Relaxed point defects in NbV2C2 (R-3m)

Each is one defect in a periodic cell, named by the atoms that it adds and removes. Nearby atoms may have rearranged, and its site needn't be the most stable one. Unless it was free, the lattice is the bulk crystal's, which may come from another functional.

One interstitial C atom (C27Nb13V26), relaxed in r2SCAN with the lattice free:
66
Lattice="-4.5338 -4.3626 7.0659 -6.045 1.7451 -7.0659 1.5113 -6.1077 -7.0659" pbc="T T T"
C -6.042 -5.236 -10.604
V -4.556 -4.374 -9.462
C -3.017 -5.237 -8.475
C -4.533 -2.607 -8.468
C -6.042 -5.236 -8.337
Nb -7.56 -6.111 -7.056
Nb -4.526 -6.112 -7.056
Nb -1.514 -6.104 -7.087
Nb -6.042 -3.484 -7.056
Nb -3.025 -3.488 -7.072
Nb -4.531 -0.867 -7.071
C 0.003 -6.981 -5.806
C -9.063 -6.979 -5.668
C -6.044 -6.983 -5.657
C -3.023 -6.98 -5.668
C -7.555 -4.361 -5.657
C -4.528 -4.363 -5.657
C -1.519 -4.359 -5.675
C -6.041 -1.749 -5.668
C -3.021 -1.744 -5.674
C -4.522 0.88 -5.675
V -7.55 -7.855 -4.654
V -4.527 -7.858 -4.662
V -1.484 -7.843 -4.681
V -0.001 -5.262 -4.681
V -9.071 -5.237 -4.662
V -6.042 -5.236 -4.651
V -3.02 -5.231 -4.654
V -7.557 -2.621 -4.654
V -4.529 -2.612 -4.662
V -1.511 -2.614 -4.667
V -6.064 0.016 -4.681
V -3.015 0 -4.667
V -6.046 -8.721 -2.415
V -3.024 -8.724 -2.423
V -7.552 -6.104 -2.41
V -4.536 -6.109 -2.41
V -1.487 -6.124 -2.396
V -9.059 -3.49 -2.415
V -6.039 -3.494 -2.41
V -3.022 -3.496 -2.415
V 0.007 -3.488 -2.423
V -4.531 -0.878 -2.423
V -1.508 -0.873 -2.426
V -7.55 -0.846 -2.396
C -4.53 -9.596 -1.419
C -6.045 -6.981 -1.402
C -3.029 -6.988 -1.402
C -7.553 -4.361 -1.402
C -4.529 -4.365 -1.402
C -1.509 -4.36 -1.409
C -9.067 -1.748 -1.409
C -6.031 -1.75 -1.402
C -3.023 -1.746 -1.419
C 0.004 -1.748 -1.419
Nb -4.536 -7.856 -0.005
Nb -6.042 -5.236 -0.005
Nb -3.02 -5.242 -0.006
Nb -7.548 -2.615 -0.006
Nb -4.526 -2.621 -0.005
Nb -1.509 -2.625 -0.021
C -4.532 -6.111 1.392
C -6.04 -3.49 1.392
C -3.018 -3.502 1.391
V -4.533 -4.367 2.399
Nb -4.525 -4.36 7.045
